Relaxed point defects in BiTa7O19 (P-6c2)

Each is one defect in a periodic cell, named by the atoms that it adds and removes. Nearby atoms may have rearranged, and its site needn't be the most stable one. Unless it was free, the lattice is the bulk crystal's, which may come from another functional.

One interstitial H atom (Bi6HO114Ta42, charge +1), loosely relaxed in r2SCAN:
163
Lattice="9.3392 5.392 0 0 10.784 0 0 0 20.0554" pbc="T T T"
Ta 0.002 3.598 0
Ta 3.112 8.978 0.003
Bi 6.227 10.791 0.015
Bi 9.334 16.17 0.015
O 1.617 3.856 1.138
O 5.185 4.86 1.137
O 2.526 7.451 1.138
O 8.751 7.457 1.136
O 4.728 9.242 1.139
O 2.072 10.25 1.14
O 8.303 10.261 1.137
O 5.639 12.845 1.132
O 7.839 14.639 1.135
O 3.11 5.389 2.674
O 9.335 5.391 2.666
O 6.223 10.782 2.666
O 1.57 1.796 3.079
O 3.872 3.114 3.076
Ta 1.988 3.738 3.128
Ta 5.111 5.254 3.126
O 0.768 5.854 3.082
O 6.993 5.856 3.075
Ta 2.24 7.192 3.132
O 4.681 7.19 3.08
Ta 8.464 7.195 3.126
O 0.76 8.511 3.079
O 6.986 8.513 3.078
Ta 5.099 9.132 3.131
Ta 1.996 10.643 3.127
Ta 8.224 10.645 3.126
O 3.883 11.241 3.079
Ta 5.352 12.587 3.123
O 7.794 12.581 3.078
Ta 8.213 14.521 3.124
O 6.221 3.593 3.346
O 3.109 8.984 3.35
O 9.336 8.985 3.345
O 2.073 4.058 5.012
O 4.793 5.164 5.014
O 2.472 6.96 5.016
O 8.695 6.963 5.012
O 5.186 9.448 5.019
O 7.898 10.549 5.012
O 1.673 10.55 5.012
O 5.586 12.347 5.01
O 8.293 14.846 5.01
O 0 3.593 6.689
O 6.221 3.598 6.688
O 3.105 8.986 6.688
O 1.576 1.798 6.947
O 3.875 3.115 6.947
Ta 1.992 3.738 6.885
Ta 5.111 5.26 6.885
O 0.766 5.855 6.941
O 6.989 5.864 6.949
Ta 2.236 7.195 6.889
Ta 8.46 7.198 6.884
O 0.756 8.509 6.945
Ta 5.094 9.138 6.891
Ta 1.996 10.648 6.883
Ta 8.227 10.644 6.881
O 3.888 11.237 6.946
Ta 5.354 12.59 6.879
O 7.788 12.581 6.935
Ta 8.213 14.521 6.88
O 4.682 7.198 6.957
O 6.989 8.524 6.952
O 3.112 5.393 7.36
O 9.332 5.393 7.361
O 6.225 10.785 7.385
O 1.626 3.871 8.886
O 5.181 4.864 8.894
O 2.515 7.456 8.896
O 8.756 7.459 8.888
O 4.721 9.26 8.905
O 2.06 10.25 8.884
O 8.307 10.277 8.896
O 5.65 12.84 8.89
O 7.839 14.639 8.884
Bi 6.245 10.823 9.937
Ta 0.008 3.592 10.021
Ta 6.227 3.605 10.033
Bi 3.12 5.385 9.988
Ta 3.104 8.989 10.024
Bi 9.336 16.171 9.965
O 0.62 2.051 11.157
O 4.587 3.829 11.176
O 1.056 4.842 11.193
O 7.256 4.875 11.163
O 3.706 7.465 11.174
O 7.767 9.232 11.178
O 1.49 9.271 11.189
O 4.064 10.317 11.18
O 6.819 12.86 11.162
O 0.002 10.777 12.715
O 6.273 10.806 12.665
O 3.171 5.367 12.76
O 2.295 3.05 13.075
Ta 4.159 3.569 13.135
O 5.601 6.074 13.084
O 1.502 7.173 13.079
Ta 4.03 7.167 13.149
O 7.882 7.239 13.102
O 5.457 8.64 13.104
Ta 4.367 10.488 13.142
O 8.56 11.228 13.118
O 4.644 12.488 13.085
O 8.561 13.901 13.114
Ta 0.708 1.838 13.152
Ta 1.154 5.266 13.159
Ta 7.34 5.26 13.152
Ta 1.105 9.083 13.153
Ta 7.402 9.21 13.165
Ta 7.093 12.616 13.156
O 6.184 3.631 13.326
O 3.119 8.952 13.333
O 0.018 3.639 13.446
O 2.319 11.191 13.424
H 2.263 11.142 14.405
O 0.643 1.561 15.046
O 4.151 3.982 15.004
O 1.463 5.169 15.037
O 7.656 5.163 15.026
O 3.769 6.983 15.027
O 1.058 9.417 15.036
O 7.252 9.455 15.045
O 4.516 10.548 15.044
O 6.841 12.373 15.026
O 0 3.597 16.686
O 6.227 3.597 16.7
O 3.114 8.986 16.723
Ta 0.863 1.805 16.94
Ta 4.234 3.728 16.9
Ta 1.121 5.239 16.917
Ta 7.351 5.24 16.917
Ta 3.99 7.189 16.919
Ta 1.118 9.109 16.935
Ta 7.349 9.122 16.93
Ta 4.236 10.632 16.943
O 2.352 11.262 16.921
Ta 7.093 12.581 16.92
O 2.338 3.135 16.975
O 5.47 5.869 16.956
O 1.535 7.184 16.977
O 7.776 7.188 16.971
O 5.457 8.528 16.98
O 8.573 11.259 16.954
O 4.654 12.579 16.981
O 8.563 13.92 16.964
O 3.12 5.392 17.355
O 0.005 10.781 17.378
O 6.228 10.787 17.378
O 0.59 2.066 18.916
O 4.608 3.858 18.901
O 1.036 4.864 18.906
O 7.256 4.869 18.908
O 3.699 7.453 18.91
O 1.493 9.245 18.913
O 7.73 9.253 18.909
O 4.136 10.268 18.922
O 6.812 12.85 18.907
Ta 6.22 3.597 20.041
Bi 3.117 5.387 20.052

One interstitial H atom (Bi6HO114Ta42, charge -1), loosely relaxed in r2SCAN:
163
Lattice="9.3392 5.392 0 0 10.784 0 0 0 20.0554" pbc="T T T"
Bi 0.033 0.047 0.002
Ta 6.26 3.707 0.014
Bi 3.093 5.343 0.01
O 1.66 3.826 1.14
O 5.198 4.936 1.146
O 2.48 7.399 1.132
O 4.608 9.267 1.149
O 2.051 10.239 1.137
O 8.763 7.454 1.152
O 8.428 10.242 1.184
O 7.88 14.729 1.172
O 5.826 13.041 1.281
O 0.005 0.034 2.734
O 3.124 5.393 2.686
O 6.223 10.83 2.662
O 1.647 1.822 3.08
O 3.923 3.179 3.112
Ta 1.978 3.76 3.123
O 0.809 5.835 3.112
O 6.95 5.939 3.089
O 4.625 7.218 3.087
Ta 8.424 7.216 3.131
O 0.785 8.509 3.081
O 6.973 8.562 3.053
Ta 5.084 9.186 3.1
Ta 2.009 10.677 3.12
Ta 8.235 10.651 3.083
O 3.914 11.265 3.07
O 7.847 12.594 3.12
Ta 8.262 14.515 3.142
Ta 5.106 5.259 3.158
Ta 2.287 7.195 3.154
Ta 5.382 12.64 3.174
O 0.001 3.587 3.382
O 6.271 3.645 3.435
O 3.102 9.014 3.367
O 2.092 4.054 5.025
O 4.784 5.201 5.04
O 2.478 6.964 5.034
O 8.687 6.973 5.015
O 5.177 9.458 5.003
O 1.695 10.573 5.012
O 7.914 10.551 5.005
O 5.614 12.36 5.043
O 8.333 14.866 5.029
O 0.007 3.6 6.691
O 6.22 3.613 6.683
O 3.106 8.986 6.689
Ta 1.995 3.75 6.892
Ta 5.122 5.286 6.914
O 0.766 5.856 6.946
Ta 2.23 7.194 6.908
Ta 8.478 7.205 6.889
O 7.001 8.544 6.936
Ta 5.097 9.156 6.878
Ta 1.995 10.649 6.887
Ta 8.211 10.639 6.862
O 3.891 11.237 6.946
Ta 5.354 12.601 6.913
O 7.793 12.589 6.946
Ta 8.212 14.525 6.894
O 1.565 1.801 6.951
O 3.868 3.105 6.97
O 6.998 5.879 6.963
O 4.696 7.212 6.964
O 0.761 8.516 6.964
O 3.116 5.397 7.366
O 9.338 5.396 7.361
O 6.224 10.792 7.366
O 1.618 3.856 8.894
O 5.194 4.875 8.897
O 2.518 7.453 8.894
O 8.743 7.46 8.889
O 4.734 9.244 8.887
O 2.083 10.269 8.889
O 8.302 10.266 8.888
O 5.645 12.855 8.893
O 7.84 14.642 8.889
Bi 0.005 0.01 10.013
Ta 6.225 3.595 10.037
Bi 3.108 5.381 10.045
Ta 3.115 8.985 10.018
Ta 9.334 8.992 10.024
Bi 6.256 10.766 10.017
O 0.582 2.065 11.157
O 4.599 3.846 11.166
O 1.027 4.876 11.164
O 7.255 4.878 11.159
O 3.693 7.455 11.165
O 1.489 9.239 11.156
O 7.714 9.248 11.163
O 4.142 10.252 11.159
O 6.813 12.848 11.168
O 3.11 5.392 12.696
O 6.218 10.784 12.691
O 9.335 16.172 12.686
O 2.332 3.141 13.103
Ta 7.34 5.25 13.148
O 5.457 5.86 13.095
O 1.525 7.18 13.092
O 7.763 7.189 13.106
O 5.448 8.52 13.1
Ta 1.103 9.104 13.142
Ta 4.217 10.637 13.134
O 8.559 11.245 13.118
O 2.352 11.269 13.078
O 4.654 12.583 13.103
O 8.555 13.904 13.089
Ta 0.862 1.793 13.157
Ta 4.228 3.735 13.175
Ta 1.115 5.232 13.166
Ta 3.98 7.193 13.165
Ta 7.34 9.133 13.182
Ta 7.079 12.576 13.166
O 6.223 3.599 13.363
O 3.098 8.985 13.374
O 9.335 8.982 13.36
O 0.652 1.551 15.024
O 1.424 5.17 15.037
O 7.658 5.157 15.025
O 3.763 6.92 15.031
O 0.996 9.427 15.018
O 7.273 9.446 15.038
O 4.552 10.526 15.005
O 6.838 12.367 15.047
O 4.143 4.016 15.051
O 3.08 8.898 16.622
O 0.025 3.607 16.664
O 6.175 3.621 16.707
Ta 0.817 1.784 16.928
Ta 4.176 3.651 16.942
Ta 7.367 5.227 16.906
Ta 1.088 5.28 16.923
Ta 4.057 7.16 16.918
O 7.853 7.191 16.938
O 5.464 8.554 16.916
Ta 1.108 9.122 16.902
Ta 4.199 10.549 16.873
O 2.311 11.164 16.937
Ta 7.03 12.595 16.94
O 2.345 3.033 16.987
O 5.55 5.959 16.992
O 1.386 7.183 16.976
Ta 7.374 9.167 16.963
O 8.488 11.205 16.984
O 4.645 12.527 16.972
O 8.503 13.946 16.961
O 3.106 5.373 17.287
O 6.179 10.788 17.421
O 9.336 16.156 17.385
O 4.062 9.991 18.777
O 0.631 2.04 18.919
O 4.605 3.897 18.907
O 1.045 4.86 18.897
O 7.279 4.942 18.928
O 3.644 7.369 18.879
O 1.434 9.192 18.911
O 7.798 9.152 18.872
O 6.735 12.952 18.905
Ta 3.033 8.902 20.039
Bi 5.728 11.086 20.035
H 4.181 12.007 19.995
Ta 9.306 9.006 20.053

One interstitial H atom (Bi6HO114Ta42, atomic moments summing to 0.8 μB), loosely relaxed in r2SCAN:
163
Lattice="9.3392 5.392 0 0 10.784 0 0 0 20.0554" pbc="T T T"
Ta 0 3.597 0
Ta 3.108 8.979 0.001
Bi 6.226 10.79 0.005
Bi 9.337 16.17 0.004
O 1.618 3.854 1.144
O 5.187 4.863 1.141
O 2.521 7.452 1.143
O 8.75 7.459 1.143
O 4.726 9.238 1.145
O 2.078 10.256 1.146
O 8.308 10.265 1.144
O 5.635 12.846 1.138
O 7.838 14.636 1.14
O 3.111 5.39 2.68
O 9.335 5.391 2.672
O 6.223 10.783 2.671
O 1.57 1.796 3.082
O 3.872 3.114 3.079
Ta 1.988 3.739 3.128
Ta 5.111 5.255 3.125
O 0.768 5.854 3.085
O 6.993 5.856 3.077
Ta 2.24 7.193 3.131
O 4.682 7.191 3.081
Ta 8.465 7.196 3.127
O 0.759 8.51 3.079
O 6.986 8.514 3.081
Ta 5.098 9.134 3.129
Ta 1.997 10.644 3.127
Ta 8.224 10.644 3.128
O 3.884 11.241 3.082
Ta 5.354 12.587 3.124
O 7.793 12.581 3.08
Ta 8.212 14.523 3.124
O 6.221 3.593 3.347
O 9.337 8.985 3.349
O 3.108 8.984 3.352
O 2.071 4.06 5.012
O 4.794 5.163 5.013
O 2.473 6.962 5.015
O 8.697 6.963 5.013
O 5.183 9.447 5.019
O 1.672 10.547 5.012
O 7.898 10.548 5.012
O 5.588 12.348 5.01
O 8.29 14.846 5.009
O 0 3.594 6.685
O 6.22 3.599 6.683
O 3.104 8.986 6.686
O 1.577 1.8 6.943
O 3.875 3.117 6.944
Ta 1.991 3.74 6.886
Ta 5.11 5.26 6.887
O 0.766 5.856 6.938
O 6.988 5.865 6.945
Ta 2.237 7.196 6.891
Ta 8.459 7.199 6.886
O 0.754 8.508 6.942
Ta 5.093 9.14 6.894
Ta 1.996 10.65 6.884
Ta 8.225 10.643 6.884
O 3.888 11.239 6.94
Ta 5.355 12.591 6.881
O 7.787 12.582 6.934
Ta 8.213 14.522 6.883
O 4.681 7.199 6.955
O 6.988 8.526 6.951
O 3.112 5.394 7.352
O 9.332 5.394 7.353
O 6.224 10.786 7.378
O 1.628 3.871 8.88
O 5.183 4.865 8.887
O 2.508 7.457 8.891
O 8.754 7.461 8.88
O 4.718 9.256 8.899
O 2.066 10.257 8.876
O 8.311 10.283 8.89
O 5.641 12.842 8.886
O 7.835 14.636 8.877
Ta 0.004 3.592 10.023
Ta 6.226 3.605 10.032
Bi 3.119 5.383 9.997
Ta 3.1 8.989 10.026
Bi 0.002 10.78 9.976
Bi 6.244 10.822 9.955
O 0.625 2.041 11.137
O 6.824 12.854 11.142
O 4.585 3.828 11.168
O 1.061 4.84 11.184
O 7.26 4.878 11.153
O 3.71 7.464 11.162
O 7.761 9.228 11.161
O 1.483 9.271 11.172
O 4.067 10.323 11.167
O 0.005 10.777 12.714
O 6.271 10.803 12.658
O 3.169 5.367 12.758
Ta 0.705 1.839 13.146
O 2.295 3.046 13.071
Ta 4.156 3.566 13.134
Ta 7.347 5.255 13.149
O 5.603 6.069 13.076
O 1.496 7.17 13.083
Ta 4.034 7.168 13.145
O 7.885 7.237 13.096
O 5.456 8.641 13.101
Ta 4.364 10.478 13.141
O 8.556 11.225 13.111
O 4.653 12.486 13.091
O 8.551 13.907 13.11
Ta 1.152 5.267 13.158
Ta 1.103 9.082 13.153
Ta 7.404 9.215 13.165
Ta 7.087 12.617 13.151
O 6.182 3.634 13.315
O 3.115 8.949 13.315
O 0.018 3.64 13.438
O 2.32 11.189 13.424
H 2.259 11.15 14.404
O 0.657 1.573 15.046
O 4.15 3.977 15.005
O 1.462 5.171 15.038
O 7.65 5.172 15.026
O 3.786 7 15.027
O 1.051 9.409 15.038
O 7.238 9.432 15.047
O 4.514 10.551 15.045
O 6.866 12.39 15.027
O 0 3.596 16.696
O 6.227 3.598 16.711
O 3.111 8.984 16.739
Ta 0.86 1.802 16.94
Ta 4.232 3.724 16.901
Ta 1.123 5.238 16.919
Ta 7.354 5.237 16.919
Ta 3.991 7.192 16.921
Ta 1.116 9.107 16.93
Ta 7.35 9.125 16.933
Ta 4.237 10.623 16.944
O 2.354 11.261 16.927
Ta 7.092 12.58 16.923
O 2.336 3.135 16.978
O 5.472 5.867 16.961
O 1.536 7.18 16.974
O 7.779 7.187 16.981
O 5.454 8.53 16.984
O 8.575 11.255 16.964
O 4.659 12.577 16.977
O 8.557 13.918 16.971
O 3.122 5.392 17.36
O 0.005 10.781 17.378
O 6.227 10.784 17.384
O 0.594 2.06 18.931
O 4.606 3.854 18.909
O 1.04 4.864 18.915
O 7.258 4.872 18.917
O 3.704 7.451 18.921
O 1.488 9.244 18.927
O 7.724 9.246 18.926
O 4.138 10.273 18.935
O 6.815 12.846 18.923
Ta 6.22 3.596 20.041
Bi 3.118 5.388 20.04

One interstitial H atom (Bi6HO114Ta42, charge +1), loosely relaxed in HSE06:
163
Lattice="9.3392 5.392 0 0 10.784 0 0 0 20.0554" pbc="T T T"
Ta 0.003 3.598 0.001
Ta 3.112 8.977 0.002
Bi 6.226 10.791 0.015
Bi 9.333 16.17 0.015
O 1.609 3.869 1.143
O 5.179 4.848 1.143
O 2.541 7.452 1.143
O 8.766 7.458 1.141
O 4.719 9.253 1.144
O 2.066 10.236 1.145
O 8.297 10.247 1.143
O 5.654 12.845 1.137
O 7.831 14.651 1.14
O 3.111 5.389 2.701
O 9.335 5.391 2.691
O 6.223 10.782 2.689
O 1.571 1.795 3.081
O 3.871 3.112 3.077
Ta 1.988 3.734 3.13
Ta 5.116 5.258 3.127
O 0.767 5.854 3.083
O 6.993 5.857 3.075
Ta 2.236 7.195 3.134
O 4.682 7.19 3.083
Ta 8.46 7.198 3.128
O 0.757 8.507 3.079
O 6.984 8.511 3.079
Ta 5.098 9.129 3.132
Ta 2.001 10.646 3.128
Ta 8.229 10.647 3.128
O 3.884 11.241 3.079
Ta 5.349 12.59 3.125
O 7.794 12.58 3.08
Ta 8.213 14.517 3.126
O 6.222 3.593 3.335
O 3.108 8.984 3.339
O 9.336 8.985 3.334
O 2.061 4.033 5.013
O 4.82 5.167 5.015
O 2.454 6.981 5.016
O 8.677 6.983 5.014
O 5.173 9.424 5.019
O 1.699 10.553 5.013
O 7.924 10.55 5.012
O 5.569 12.368 5.011
O 8.282 14.821 5.011
O 0 3.592 6.7
O 6.22 3.597 6.699
O 3.104 8.986 6.699
O 1.577 1.797 6.945
O 3.874 3.111 6.944
Ta 1.992 3.734 6.886
Ta 5.115 5.263 6.887
O 0.764 5.854 6.94
O 6.988 5.864 6.948
Ta 2.232 7.197 6.891
Ta 8.455 7.201 6.886
O 0.753 8.505 6.942
O 6.986 8.522 6.949
Ta 5.093 9.133 6.892
Ta 8.23 10.645 6.88
Ta 1.999 10.65 6.885
O 3.887 11.236 6.944
Ta 5.35 12.592 6.879
O 7.787 12.58 6.933
Ta 8.213 14.516 6.882
O 4.681 7.197 6.954
O 3.112 5.392 7.334
O 9.331 5.393 7.337
O 6.224 10.785 7.361
O 1.62 3.882 8.883
O 5.172 4.846 8.889
O 2.528 7.456 8.891
O 8.77 7.461 8.885
O 4.712 9.27 8.901
O 2.051 10.233 8.88
O 8.299 10.262 8.89
O 5.664 12.84 8.887
O 7.83 14.649 8.881
Bi 6.247 10.823 9.932
Ta 0.008 3.594 10.022
Ta 6.227 3.606 10.035
Bi 3.122 5.385 9.986
Ta 3.104 8.986 10.025
Bi 9.334 16.172 9.965
O 0.605 2.056 11.161
O 4.595 3.841 11.182
O 1.062 4.835 11.195
O 7.262 4.863 11.167
O 3.696 7.467 11.177
O 1.499 9.284 11.195
O 7.778 9.25 11.182
O 4.073 10.303 11.183
O 6.805 12.86 11.165
O 0.001 10.778 12.742
O 6.275 10.806 12.691
O 3.171 5.368 12.788
O 2.297 3.052 13.075
Ta 4.159 3.562 13.134
O 5.601 6.079 13.083
O 1.501 7.173 13.08
Ta 4.035 7.171 13.147
O 7.887 7.241 13.106
O 5.458 8.647 13.109
Ta 4.364 10.488 13.141
O 8.559 11.23 13.122
O 4.647 12.488 13.084
O 8.562 13.903 13.115
Ta 0.71 1.842 13.153
Ta 1.149 5.269 13.156
Ta 7.334 5.264 13.151
Ta 1.107 9.079 13.153
Ta 7.407 9.208 13.164
Ta 7.097 12.62 13.155
O 6.185 3.631 13.318
O 3.12 8.951 13.323
O 0.019 3.64 13.433
O 2.32 11.193 13.423
H 2.267 11.147 14.398
O 0.657 1.583 15.047
O 4.158 3.954 15.004
O 1.434 5.174 15.035
O 7.629 5.168 15.025
O 3.786 7.003 15.026
O 1.069 9.395 15.034
O 7.266 9.432 15.045
O 4.494 10.55 15.043
O 6.858 12.394 15.025
O -0.001 3.596 16.698
O 6.226 3.597 16.71
O 3.114 8.985 16.732
Ta 0.867 1.805 16.938
Ta 4.233 3.721 16.9
Ta 1.117 5.24 16.917
Ta 7.346 5.241 16.916
Ta 3.994 7.192 16.917
Ta 1.12 9.104 16.932
Ta 7.348 9.116 16.931
Ta 4.231 10.633 16.939
O 2.353 11.266 16.924
Ta 7.096 12.583 16.918
O 2.337 3.136 16.974
O 5.47 5.871 16.955
O 1.534 7.184 16.977
O 7.775 7.188 16.973
O 5.458 8.528 16.978
O 8.575 11.262 16.955
O 4.654 12.579 16.98
O 8.564 13.919 16.962
O 3.121 5.391 17.329
O 0.005 10.78 17.352
O 6.228 10.786 17.351
O 0.575 2.067 18.912
O 4.616 3.869 18.896
O 1.042 4.852 18.903
O 7.262 4.855 18.904
O 3.685 7.453 18.906
O 1.501 9.256 18.907
O 7.738 9.264 18.905
O 4.142 10.253 18.916
O 6.798 12.85 18.903
Ta 6.219 3.597 20.041
Bi 3.119 5.387 20.052

One interstitial H atom (Bi6HO114Ta42, charge -1), loosely relaxed in HSE06:
163
Lattice="9.3392 5.392 0 0 10.784 0 0 0 20.0554" pbc="T T T"
Bi 0.031 0.046 0.001
Ta 6.254 3.704 0.014
Bi 3.094 5.348 0.009
O 1.663 3.839 1.146
O 2.496 7.41 1.137
O 2.041 10.233 1.144
O 5.192 4.917 1.152
O 8.779 7.454 1.156
O 4.596 9.28 1.156
O 8.437 10.227 1.19
O 7.869 14.734 1.175
O 5.824 13.035 1.278
O 3.125 5.395 2.712
O 6.226 10.829 2.69
O 0.004 0.032 2.759
O 1.651 1.821 3.078
O 3.924 3.176 3.112
Ta 1.981 3.757 3.125
O 0.81 5.834 3.109
O 6.948 5.944 3.086
O 4.625 7.22 3.09
Ta 8.419 7.22 3.132
O 0.779 8.5 3.081
O 6.972 8.564 3.053
Ta 5.08 9.186 3.103
Ta 8.241 10.649 3.084
Ta 2.015 10.683 3.122
O 3.915 11.264 3.073
O 7.843 12.59 3.115
Ta 8.263 14.508 3.143
Ta 5.11 5.262 3.16
Ta 2.283 7.199 3.155
Ta 5.384 12.643 3.175
O 0.004 3.585 3.37
O 6.272 3.647 3.417
O 3.099 9.015 3.356
O 2.08 4.03 5.027
O 4.811 5.204 5.04
O 2.462 6.985 5.034
O 8.67 6.993 5.015
O 5.165 9.437 5.004
O 1.719 10.576 5.012
O 7.939 10.551 5.006
O 5.599 12.385 5.044
O 8.321 14.839 5.029
O 0.007 3.599 6.703
O 6.22 3.613 6.695
O 3.105 8.986 6.699
O 1.566 1.799 6.948
Ta 1.995 3.745 6.892
Ta 5.127 5.289 6.915
O 0.766 5.856 6.944
Ta 2.224 7.196 6.909
Ta 8.474 7.208 6.888
O 6.999 8.543 6.931
Ta 5.096 9.153 6.877
Ta 8.214 10.64 6.861
Ta 1.999 10.651 6.886
O 3.891 11.236 6.944
Ta 5.351 12.604 6.915
O 7.792 12.587 6.944
Ta 8.211 14.52 6.895
O 3.864 3.1 6.968
O 6.998 5.88 6.962
O 4.699 7.211 6.961
O 0.757 8.511 6.96
O 3.117 5.397 7.34
O 9.337 5.395 7.334
O 6.223 10.792 7.341
O 1.611 3.866 8.891
O 5.186 4.86 8.891
O 2.532 7.453 8.889
O 8.758 7.46 8.884
O 4.727 9.254 8.884
O 8.293 10.249 8.883
O 2.075 10.252 8.883
O 5.659 12.857 8.889
O 7.834 14.652 8.886
Bi 0.006 0.01 10.012
Ta 6.226 3.595 10.037
Bi 3.108 5.382 10.047
Ta 3.116 8.983 10.018
Ta 9.335 8.992 10.024
Bi 6.259 10.762 10.016
O 0.57 2.066 11.16
O 4.609 3.861 11.172
O 1.033 4.864 11.167
O 7.261 4.866 11.163
O 3.681 7.457 11.169
O 1.499 9.254 11.161
O 7.724 9.264 11.167
O 4.148 10.239 11.164
O 6.8 12.85 11.171
O 3.11 5.393 12.722
O 6.218 10.784 12.716
O 9.336 16.172 12.71
O 2.334 3.144 13.107
Ta 7.336 5.253 13.147
O 5.457 5.863 13.098
O 1.526 7.18 13.093
O 7.762 7.189 13.106
O 5.449 8.52 13.103
Ta 1.103 9.098 13.141
Ta 4.213 10.639 13.132
O 8.561 11.248 13.121
O 2.355 11.276 13.08
O 4.655 12.583 13.105
O 8.557 13.902 13.09
Ta 0.867 1.796 13.156
Ta 4.23 3.731 13.176
Ta 1.111 5.233 13.166
Ta 3.984 7.196 13.165
Ta 7.341 9.128 13.183
Ta 7.082 12.579 13.166
O 9.335 8.982 13.347
O 6.223 3.599 13.354
O 3.098 8.986 13.362
O 0.666 1.572 15.022
O 1.396 5.176 15.037
O 7.633 5.161 15.024
O 3.78 6.945 15.031
O 1.006 9.403 15.016
O 7.285 9.423 15.036
O 4.524 10.527 15.005
O 6.852 12.387 15.046
O 4.151 3.994 15.051
O 3.08 8.899 16.639
O 0.027 3.606 16.677
O 6.173 3.621 16.716
Ta 0.821 1.784 16.927
Ta 4.174 3.646 16.939
Ta 7.363 5.227 16.902
Ta 1.083 5.285 16.923
Ta 4.063 7.163 16.917
O 7.855 7.191 16.94
O 5.465 8.557 16.922
Ta 1.106 9.117 16.899
Ta 4.196 10.549 16.872
O 2.312 11.162 16.938
Ta 7.028 12.597 16.936
O 2.349 3.029 16.987
O 5.55 5.963 16.993
O 1.381 7.183 16.979
Ta 7.378 9.163 16.962
O 8.487 11.206 16.984
O 4.646 12.528 16.971
O 8.5 13.947 16.96
O 3.106 5.375 17.262
O 6.18 10.786 17.392
O 9.335 16.155 17.359
O 4.067 9.999 18.78
O 0.623 2.033 18.913
O 4.603 3.905 18.902
O 1.054 4.849 18.893
O 7.277 4.925 18.922
O 3.634 7.379 18.875
O 1.447 9.207 18.905
O 7.818 9.155 18.866
O 6.715 12.954 18.9
Ta 3.034 8.91 20.04
Bi 5.727 11.084 20.035
H 4.166 12.005 20.01
Ta 9.315 9.003 20.053

One interstitial H atom (Bi6HO114Ta42, atomic moments summing to 0.8 μB), loosely relaxed in HSE06:
163
Lattice="9.3392 5.392 0 0 10.784 0 0 0 20.0554" pbc="T T T"
Ta 0.001 3.598 0
Ta 3.107 8.979 -0.001
Bi 0 10.774 0
Bi 6.226 10.791 0.004
O 1.61 3.866 1.15
O 5.18 4.849 1.147
O 2.537 7.453 1.148
O 8.764 7.46 1.149
O 5.648 12.849 1.144
O 7.83 14.648 1.145
O 4.717 9.25 1.151
O 2.071 10.243 1.153
O 8.302 10.251 1.15
O 3.111 5.391 2.708
O 9.335 5.391 2.698
O 6.223 10.783 2.696
O 1.572 1.796 3.086
O 3.87 3.112 3.082
Ta 1.988 3.736 3.128
Ta 5.115 5.258 3.126
O 0.767 5.855 3.088
O 6.992 5.858 3.079
Ta 2.236 7.196 3.132
O 4.683 7.191 3.086
Ta 8.461 7.199 3.128
O 0.756 8.507 3.082
O 6.984 8.512 3.083
Ta 5.097 9.131 3.13
Ta 2.001 10.648 3.127
Ta 8.228 10.647 3.127
O 3.884 11.242 3.085
Ta 5.35 12.591 3.125
O 7.793 12.58 3.084
Ta 8.212 14.519 3.125
O 6.221 3.595 3.337
O 3.107 8.985 3.342
O 9.337 8.985 3.34
O 2.06 4.036 5.013
O 4.82 5.167 5.014
O 2.455 6.983 5.016
O 8.679 6.985 5.014
O 5.171 9.424 5.019
O 7.923 10.55 5.012
O 1.698 10.551 5.012
O 5.572 12.37 5.011
O 8.279 14.822 5.01
O -0.001 3.594 6.695
O 6.22 3.599 6.694
O 3.103 8.986 6.695
O 1.578 1.798 6.941
O 3.874 3.113 6.941
Ta 1.991 3.736 6.886
Ta 5.113 5.263 6.887
O 0.764 5.856 6.937
O 6.986 5.866 6.946
Ta 2.232 7.199 6.891
Ta 8.454 7.202 6.887
O 0.75 8.505 6.941
O 6.985 8.524 6.947
Ta 5.091 9.136 6.893
Ta 8.228 10.646 6.883
Ta 2 10.653 6.884
O 3.888 11.238 6.938
Ta 5.352 12.593 6.88
O 7.786 12.58 6.932
Ta 8.212 14.517 6.884
O 4.681 7.198 6.952
O 3.111 5.394 7.327
O 9.331 5.394 7.329
O 6.223 10.785 7.354
O 1.621 3.882 8.876
O 5.172 4.847 8.882
O 2.522 7.457 8.886
O 8.768 7.464 8.876
O 4.709 9.266 8.894
O 2.058 10.242 8.871
O 8.303 10.267 8.883
O 5.655 12.842 8.881
O 7.826 14.646 8.874
Ta 0.005 3.595 10.024
Ta 6.226 3.605 10.036
Bi 3.117 5.383 10.001
Ta 3.1 8.988 10.027
Bi 0.003 10.778 9.981
Bi 6.245 10.825 9.951
O 0.608 2.045 11.144
O 6.809 12.854 11.144
O 4.59 3.837 11.173
O 1.067 4.832 11.185
O 7.264 4.866 11.158
O 3.7 7.466 11.166
O 7.772 9.246 11.164
O 1.493 9.286 11.173
O 4.08 10.309 11.169
O 0.003 10.779 12.741
O 6.274 10.804 12.683
O 3.171 5.367 12.784
O 2.298 3.046 13.069
Ta 4.156 3.56 13.136
O 5.606 6.075 13.073
O 1.497 7.169 13.08
Ta 4.04 7.169 13.147
O 7.889 7.24 13.096
O 5.456 8.646 13.1
Ta 4.365 10.477 13.144
O 8.557 11.227 13.111
O 4.654 12.487 13.088
O 8.55 13.909 13.108
Ta 0.705 1.841 13.151
Ta 1.149 5.272 13.159
Ta 7.342 5.257 13.152
Ta 1.103 9.076 13.155
Ta 7.408 9.215 13.167
Ta 7.093 12.62 13.155
O 6.181 3.633 13.305
O 3.118 8.949 13.303
O 0.019 3.641 13.423
O 2.321 11.19 13.42
H 2.265 11.152 14.395
O 0.668 1.592 15.047
O 4.157 3.949 15.004
O 1.436 5.175 15.036
O 7.624 5.175 15.025
O 3.803 7.019 15.025
O 1.061 9.387 15.037
O 7.25 9.408 15.047
O 4.495 10.551 15.044
O 6.882 12.412 15.027
O 0 3.595 16.709
O 6.225 3.598 16.722
O 3.112 8.984 16.751
Ta 0.864 1.803 16.937
Ta 4.233 3.718 16.898
Ta 1.119 5.239 16.915
Ta 7.35 5.238 16.915
Ta 3.995 7.193 16.916
Ta 1.116 9.1 16.924
Ta 7.352 9.121 16.93
Ta 4.232 10.624 16.938
O 2.356 11.266 16.931
Ta 7.097 12.583 16.918
O 2.338 3.135 16.978
O 5.474 5.871 16.962
O 1.537 7.178 16.975
O 7.778 7.187 16.984
O 5.455 8.53 16.984
O 8.575 11.255 16.967
O 4.659 12.576 16.979
O 8.557 13.918 16.972
O 3.124 5.39 17.335
O 0.005 10.782 17.352
O 6.228 10.783 17.358
O 0.578 2.06 18.926
O 4.613 3.866 18.904
O 1.047 4.85 18.912
O 7.264 4.858 18.912
O 3.69 7.451 18.917
O 1.496 9.257 18.923
O 7.732 9.258 18.923
O 4.147 10.258 18.93
O 6.798 12.845 18.92
Ta 6.22 3.596 20.04
Bi 3.116 5.387 20.039
